Relaxed point defects in HfTa5N10 (Amm2)

Each is one defect in a periodic cell, named by the atoms that it adds and removes. Nearby atoms may have rearranged, and its site needn't be the most stable one. Unless it was free, the lattice is the bulk crystal's, which may come from another functional.

One N vacancy (Hf5N49Ta25), relaxed in r2SCAN:
79
Lattice="0 0 -10.2955 10.3984 0 0 0 -9.7349 5.1477" pbc="T T T"
N 1.7 0 -9.889
N 8.904 0 -9.86
Ta 7.093 0 -8.926
Ta 3.131 0 -8.562
N 3.397 -1.978 -8.314
N 6.968 -1.937 -8.336
Hf 10.341 0 -8.304
Hf 10.386 -3.877 -8.237
N 5.194 -3.904 -7.827
N 5.171 0 -7.808
N 0.009 -1.914 -7.428
Ta 5.2 -5.834 -7.163
N 8.463 0 -7.184
N 1.91 -3.899 -7.082
N 8.468 -3.878 -7.119
Ta 5.198 -1.974 -7.144
N 1.924 0 -7.092
Ta 8.426 -1.944 -6.552
Ta 1.957 -5.842 -6.501
Ta 8.424 -5.825 -6.524
Ta 1.959 -2.02 -6.471
N 3.86 -5.846 -5.623
N 6.529 -5.844 -5.638
N 6.534 -1.969 -5.64
N 3.849 -1.918 -5.586
N 8.965 -5.857 -4.676
N 1.427 -5.835 -4.654
N 8.973 -1.98 -4.701
N 1.421 -1.959 -4.641
Ta 7.16 -5.86 -3.791
Ta 3.235 -5.828 -3.776
Ta 7.18 -2.03 -3.812
Ta 3.234 -1.954 -3.719
N 3.397 -7.757 -3.166
N 6.968 -7.798 -3.188
N 3.38 -3.877 -3.164
N 7.007 -3.92 -3.19
N 7.032 0 -3.246
Hf 10.386 -5.858 -3.089
Hf 10.358 -2.014 -3.107
N 3.385 0 -2.882
N 5.194 -5.831 -2.679
N 5.221 -1.963 -2.73
N 0.009 -7.821 -2.28
N 10.381 -3.917 -2.262
N 10.337 0 -2.305
Ta 5.408 0 -2.19
Ta 5.198 -7.761 -1.996
N 8.468 -5.857 -1.972
Ta 5.2 -3.901 -2.015
N 8.456 -1.95 -1.975
N 1.91 -5.836 -1.935
N 1.868 -1.961 -1.949
Ta 1.744 0 -1.512
Ta 8.426 -7.791 -1.404
Ta 1.957 -3.892 -1.354
Ta 8.424 -3.91 -1.376
Ta 8.416 0 -1.414
Ta 1.959 -7.715 -1.323
N 6.534 -7.766 -0.492
N 3.86 -3.889 -0.475
N 6.529 -3.891 -0.49
N 6.351 0 -0.502
N 3.849 -7.817 -0.438
N 8.973 -7.755 0.446
N 1.421 -7.776 0.507
N 1.427 -3.9 0.494
N 8.965 -3.878 0.472
Ta 7.18 -7.705 1.336
Ta 3.234 -7.781 1.428
Ta 3.235 -3.907 1.372
Ta 7.16 -3.875 1.357
Hf 10.358 -7.721 2.041
N 3.38 -5.858 1.984
N 7.007 -5.815 1.957
N 5.221 -7.772 2.417
N 10.381 -5.817 2.886
N 1.868 -7.774 3.199
N 8.456 -7.785 3.173
